Relaxed crystal structures

LiBF4 (P3121), relaxed in r2SCAN:
{"group": "P3_121", "cell": {"a": 4.81, "c": 10.918}, "sites": [["Li", "3a", 0.4554, 0, "1/3"], ["B", "3b", 0.4497, 0, "5/6"], ["F", "6c", 0.4259, 0.3376, 0.401], ["F", "6c", 0.4109, 0.2587, 0.8681]]}

LiBF4 (C2221), relaxed in r2SCAN:
{"group": "C222_1", "cell": {"a": 6.819, "b": 6.797, "c": 6.684}, "sites": [["Li", "4b", 0, 0.1768, 0.25], ["B", "4a", 0.3306, 0, 0], ["F", "8c", 0.2123, 0.0258, 0.1696], ["F", "8c", 0.4484, 0.1662, 0.972]]}

LiNbF6 (R-3), relaxed in r2SCAN:
{"group": "R-3", "cell": {"a": 5.202, "c": 13.615}, "sites": [["Nb", "3a", 0, 0, 0], ["Li", "3b", 0, 0, 0.5], ["F", "18f", 0.2642, 0.3243, 0.0808]]}

LiBF4 (Cc), relaxed in r2SCAN:
{"group": "Cc", "cell": {"a": 4.95, "b": 8.636, "c": 8.359, "beta": 90.03}, "sites": [["B", "4a", 0, 0.3369, 0], ["Li", "4a", -0.0007, 0.6662, 0.8725], ["F", "4a", 0.0913, 0.3446, 0.1582], ["F", "4a", 0.8828, 0.4784, 0.9564], ["F", "4a", 0.2187, 0.306, 0.8987], ["F", "4a", 0.8074, 0.2191, -0.0139]]}

LiBF4 (I-4), relaxed in r2SCAN:
{"group": "I-4", "cell": {"a": 4.919, "c": 7.284}, "sites": [["Li", "2a", 0, 0, 0], ["B", "2c", 0, 0.5, 0.25], ["F", "8g", 0.1108, 0.2952, 0.1396]]}

LiBrF4 (P42/m), relaxed in r2SCAN:
{"group": "P4_2/m", "cell": {"a": 4.221, "c": 10.227}, "sites": [["Li", "2e", 0, 0, 0.25], ["Br", "2c", 0, 0.5, 0], ["F", "8k", 0.2149, 0.2638, 0.1327]]}

LiBrF4 (P-1), relaxed in r2SCAN:
{"group": "P-1", "cell": {"a": 4.34, "b": 4.357, "c": 9.899, "alpha": 99.95, "beta": 95.21, "gamma": 88.78}, "sites": [["Li", "2i", -0.0861, 0.0668, 0.2502], ["Br", "1c", 0, 0.5, 0], ["Br", "1f", 0.5, 0, 0.5], ["F", "2i", 0.1408, 0.2441, 0.1321], ["F", "2i", 0.7342, 0.7221, 0.1282], ["F", "2i", 0.6481, 0.2525, 0.3794], ["F", "2i", 0.1813, 0.8446, 0.3604]]}

Li2ZrF6 (P-31m), relaxed in r2SCAN:
{"group": "P-31m", "cell": {"a": 4.951, "c": 4.641}, "sites": [["Zr", "1a", 0, 0, 0], ["Li", "2d", "1/3", "2/3", 0.5], ["F", "6k", 0.3304, 0, 0.2569]]}
